Relaxed structures from a DFT study of the gas-phase reaction MoCl5 + Si(NH2)3 → MoCl4 + SiCl(NH2)3; second reactant: a molecular model of a K centre, surface modeled: silicon nitride

They can include metastable forms and fragments. Learned potentials proposed many of the starting structures.

The products' complex (5 Cl, 6 H, 1 Mo, 3 N and 1 Si atoms, triplet), relaxed in ωB97X-D3(BJ):
16
pbc="F F F"
Mo -0.002 1.678 1.441
Cl 2.205 1.742 0.923
Cl 0.251 2.584 3.519
Cl -1.103 -0.157 2.145
Cl -1.275 3.328 0.602
Cl 0.402 -0.98 -3.014
N -0.198 0.822 -0.656
H -1.137 1.063 -0.969
H 0.431 1.393 -1.219
Si 0.077 -0.914 -0.975
N -1.29 -1.866 -0.738
H -1.677 -2.041 0.175
H -1.843 -2.215 -1.502
N 1.388 -1.369 -0.026
H 2.126 -0.731 0.227
H 1.646 -2.338 0.067

An intermediate (5 Cl, 6 H, 1 Mo, 3 N and 1 Si atoms, triplet), relaxed in ωB97X-D3(BJ):
16
pbc="F F F"
Mo -0.694 1.736 -1.766
Cl -0.403 3.921 -1.05
Cl -2.411 2.221 -3.078
Cl 1.253 1.664 -2.84
Cl -1.065 -0.592 -2.172
Cl -0.888 1.218 0.579
N -1.023 -1.852 0.795
H -1.033 -2.668 1.384
H -1.583 -1.926 -0.041
Si 0.204 -0.721 0.929
N 1.505 -0.697 -0.135
H 1.347 -0.971 -1.095
H 2.24 -0.01 -0.058
N 0.738 -0.562 2.518
H 1.699 -0.358 2.74
H 0.112 -0.403 3.291

The products' complex (5 Cl, 6 H, 1 Mo, 3 N and 1 Si atoms, triplet), relaxed in ωB97X-D3(BJ):
16
pbc="F F F"
Mo -0.523 -0.637 -1.607
Cl -0.523 -2.758 -2.43
Cl -2.077 -0.939 0.132
Cl -1.93 0.245 -3.163
Cl 1.504 0.117 -2.418
Cl 2.365 1.387 1.153
N -0.228 0.475 2.39
H -1.145 0.079 2.522
H 0.187 0.872 3.216
Si 0.56 0.483 0.909
N 0.828 -1.106 0.185
H 0.469 -1.89 0.719
H 1.774 -1.297 -0.128
N -0.298 1.302 -0.401
H -1.203 1.686 -0.151
H 0.24 1.982 -0.927

The products' complex (5 Cl, 6 H, 1 Mo, 3 N and 1 Si atoms, triplet), relaxed in ωB97X-V:
16
pbc="F F F"
Mo -0.531 -0.643 -1.618
Cl -0.523 -2.766 -2.45
Cl -2.104 -0.959 0.112
Cl -1.935 0.245 -3.181
Cl 1.503 0.109 -2.439
Cl 2.379 1.4 1.178
N -0.228 0.477 2.397
H -1.146 0.077 2.518
H 0.176 0.871 3.232
Si 0.576 0.494 0.923
N 0.828 -1.098 0.188
H 0.477 -1.882 0.732
H 1.774 -1.294 -0.129
N -0.293 1.298 -0.396
H -1.194 1.692 -0.138
H 0.242 1.98 -0.928
